Relaxed structures: P63/mmc C(0001) on P63/mmc BN(0001)

1 cell of C(0001) on 1 of BN(0001), with [2-1-10] along [11-20]; the film is strained by +1.9% and +1.9% in the plane and +0.4% along its normal. The learned potential PET-MAD placed the film on the substrate, for up to three pairs of terminations. DFT then relaxed up to 6 Å on each side of the interface, with the rest of the substrate held and the rest of the film rigid, and the same atoms of each slab alone.

The strained slab of P63/mmc C(0001) alone (C8), relaxed in r2SCAN+rVV10:
8
Lattice="2.5023 0 0 -1.2511 2.1671 0 0 0 24" pbc="T T F"
C 1.237 0.703 6.768
C 1.233 2.15 6.768
C -0.005 1.442 10.258
C 1.249 2.163 10.258
C 1.252 0.706 13.75
C 1.252 2.151 13.75
C -0.012 1.428 17.279
C 1.239 2.15 17.279
